Relaxed crystal structures

La2MgMoO6 (P21/c), relaxed in r2SCAN:
{"group": "P2_1/n", "cell": {"a": 5.631, "b": 5.701, "c": 7.895, "beta": 90.21}, "sites": [["La", "4e", 0.9879, 0.5442, 0.2518], ["Mo", "2a", 0, 0, 0], ["Mg", "2d", 0, 0, 0.5], ["O", "4e", 0.0872, 0.9805, 0.2461], ["O", "4e", 0.7049, 0.7908, 0.0469], ["O", "4e", 0.7034, 0.784, 0.4543]]}

Na4MoO4 (Cmcm), relaxed in r2SCAN:
{"group": "Cmcm", "cell": {"a": 9.401, "b": 7.887, "c": 6.919}, "sites": [["Na", "8e", 0.1584, 0, 0], ["Na", "8g", 0.3601, 0.1777, 0.25], ["Mo", "4c", 0, 0.308, 0.25], ["O", "8f", 0, 0.2268, -0.0041], ["O", "8g", 0.189, 0.3866, 0.25]]}

Ba2MoO4 (Pnma), relaxed in r2SCAN:
{"group": "Pnma", "cell": {"a": 7.905, "b": 6.124, "c": 10.539}, "sites": [["Ba", "4c", 0.6395, 0.25, 0.4366], ["Ba", "4c", 1.0071, 0.25, 0.7049], ["Mo", "4c", 0.1993, 0.25, 0.4164], ["O", "4c", 0.9677, 0.25, 0.422], ["O", "4c", 0.3382, 0.25, 0.5729], ["O", "8d", 0.2985, 0.9893, 0.3554]]}

Y2MgMoO6 (P21/c), relaxed in r2SCAN:
{"group": "P2_1/n", "cell": {"a": 5.351, "b": 5.664, "c": 7.686, "beta": 90.87}, "sites": [["Y", "4e", 0.9761, 0.57, 0.2538], ["Mo", "2a", 0, 0, 0], ["Mg", "2d", 0, 0, 0.5], ["O", "4e", 0.1219, 0.9551, 0.2463], ["O", "4e", 0.6861, 0.8035, 0.0617], ["O", "4e", 0.6846, 0.7977, 0.4362]]}

Cs2BeMoO4 (F-43m), relaxed in r2SCAN:
{"group": "F-43m", "cell": {"a": 8.225}, "sites": [["Cs", "4b", 0.5, 0.5, 0.5], ["Cs", "4d", 0.75, 0.75, 0.75], ["Be", "4c", 0.25, 0.25, 0.25], ["Mo", "4a", 0, 0, 0], ["O", "16e", 0.1341, 0.1341, 0.1341]]}

Cs2BeMoO4 (I-4), relaxed in r2SCAN:
{"group": "I-4", "cell": {"a": 5.849, "c": 7.965}, "sites": [["Cs", "2b", 0, 0, 0.5], ["Cs", "2d", 0, 0.5, 0.75], ["Be", "2c", 0, 0.5, 0.25], ["Mo", "2a", 0, 0, 0], ["O", "8g", 0.0491, 0.2716, 0.1299]]}

CaLa2MoO6 (P21/c), relaxed in r2SCAN:
{"group": "P2_1/n", "cell": {"a": 5.744, "b": 5.965, "c": 8.161, "beta": 90.06}, "sites": [["La", "4e", 0.9817, 0.5573, 0.2528], ["Mo", "2a", 0, 0, 0], ["Ca", "2d", 0, 0, 0.5], ["O", "4e", 0.1141, 0.9579, 0.2323], ["O", "4e", 0.7042, 0.8144, 0.0567], ["O", "4e", 0.6771, 0.7821, 0.437]]}

Y2MgMoO6 (Pmmn), relaxed in r2SCAN:
{"group": "Pmmn", "origin": 2, "cell": {"a": 3.551, "b": 12.057, "c": 6.114}, "sites": [["Y", "4e", 0.25, 0.0145, 0.7426], ["Mo", "2a", 0.25, 0.25, 0.0915], ["Mg", "2b", 0.25, 0.75, 0.4062], ["O", "2a", 0.25, 0.25, 0.7721], ["O", "2b", 0.25, 0.75, 0.7773], ["O", "4e", 0.25, 0.081, 0.0949], ["O", "4e", 0.25, 0.588, 0.4303]]}

Y2MgMoO6 (Pmmn), relaxed in r2SCAN+U:
{"group": "Pmmn", "origin": 2, "cell": {"a": 3.529, "b": 12.197, "c": 6.126}, "sites": [["Y", "4e", 0.25, 0.0096, 0.744], ["Mo", "2a", 0.25, 0.25, 0.0856], ["Mg", "2b", 0.25, 0.75, 0.41], ["O", "2a", 0.25, 0.25, 0.7771], ["O", "2b", 0.25, 0.75, 0.7699], ["O", "4e", 0.25, 0.0805, 0.0912], ["O", "4e", 0.25, 0.5886, 0.4262]]}

MgSc2MoO6 (R3), relaxed in r2SCAN:
{"group": "R3", "cell": {"a": 5.269, "c": 14.086}, "sites": [["Sc", "3a", 0, 0, 0.355], ["Sc", "3a", 0, 0, 0.6403], ["Mg", "3a", 0, 0, 0.8515], ["Mo", "3a", 0, 0, 0.1476], ["O", "9b", 0.2941, -0.004, 0.2443], ["O", "9b", 0.6871, -0.0148, 0.746]]}

Na2MgMoO4 (Pmn21), relaxed in r2SCAN:
{"group": "Pmn2_1", "cell": {"a": 4.34, "b": 6.015, "c": 7.816}, "sites": [["Na", "2a", 0, 0.1852, 0], ["Na", "2a", 0, 0.6991, 0.2669], ["Mg", "2a", 0, 0.1854, 0.5104], ["Mo", "2a", 0, 0.6767, 0.7552], ["O", "2a", 0, 0.3129, 0.2765], ["O", "2a", 0, 0.3592, 0.7285], ["O", "2a", 0, 0.8022, 0.979], ["O", "2a", 0, 0.857, 0.5523]]}

La2MoO5 (Pnma), relaxed in r2SCAN:
{"group": "Pnma", "cell": {"a": 10.997, "b": 4.092, "c": 11.4}, "sites": [["La", "4c", 0.0962, 0.25, 0.2184], ["La", "4c", 0.1358, 0.25, 0.5604], ["Mo", "4c", 0.1917, 0.25, 0.8749], ["O", "4c", 0.4942, 0.25, 0.0992], ["O", "4c", 0.234, 0.25, 0.0405], ["O", "4c", 0.2855, 0.25, 0.7325], ["O", "4c", 0.5289, 0.25, 0.6736], ["O", "4c", 0.272, 0.25, 0.3771]]}

Ac2MoO5 (Pnma), relaxed in r2SCAN:
{"group": "Pnma", "cell": {"a": 11.361, "b": 4.199, "c": 11.559}, "sites": [["Ac", "4c", 0.0859, 0.25, 0.2128], ["Ac", "4c", 0.1362, 0.25, 0.5632], ["Mo", "4c", 0.2005, 0.25, 0.8705], ["O", "4c", 0.4923, 0.25, 0.0984], ["O", "4c", 0.232, 0.25, 0.0358], ["O", "4c", 0.2972, 0.25, 0.7338], ["O", "4c", 0.5448, 0.25, 0.6849], ["O", "4c", 0.2716, 0.25, 0.3721]]}

Na2CaMoO4 (Pmn21), relaxed in r2SCAN:
{"group": "Pmn2_1", "cell": {"a": 4.474, "b": 6.512, "c": 7.932}, "sites": [["Na", "2a", 0, 0.1907, 0.99], ["Na", "2a", 0, 0.6639, 0.2642], ["Ca", "2a", 0, 0.1717, 0.5055], ["Mo", "2a", 0, 0.6726, 0.7445], ["O", "2a", 0, 0.32, 0.2537], ["O", "2a", 0, 0.3786, 0.7376], ["O", "2a", 0, 0.8189, 0.9562], ["O", "2a", 0, 0.8208, 0.5376]]}

Na2MgMoO4 (Pmn21), relaxed in r2SCAN+U:
{"group": "Pmn2_1", "cell": {"a": 4.359, "b": 6.037, "c": 7.802}, "sites": [["Na", "2a", 0, 0.1824, 0], ["Na", "2a", 0, 0.6984, 0.267], ["Mg", "2a", 0, 0.1845, 0.5111], ["Mo", "2a", 0, 0.676, 0.7551], ["O", "2a", 0, 0.313, 0.2773], ["O", "2a", 0, 0.3586, 0.7292], ["O", "2a", 0, 0.8022, 0.9794], ["O", "2a", 0, 0.8571, 0.5518]]}
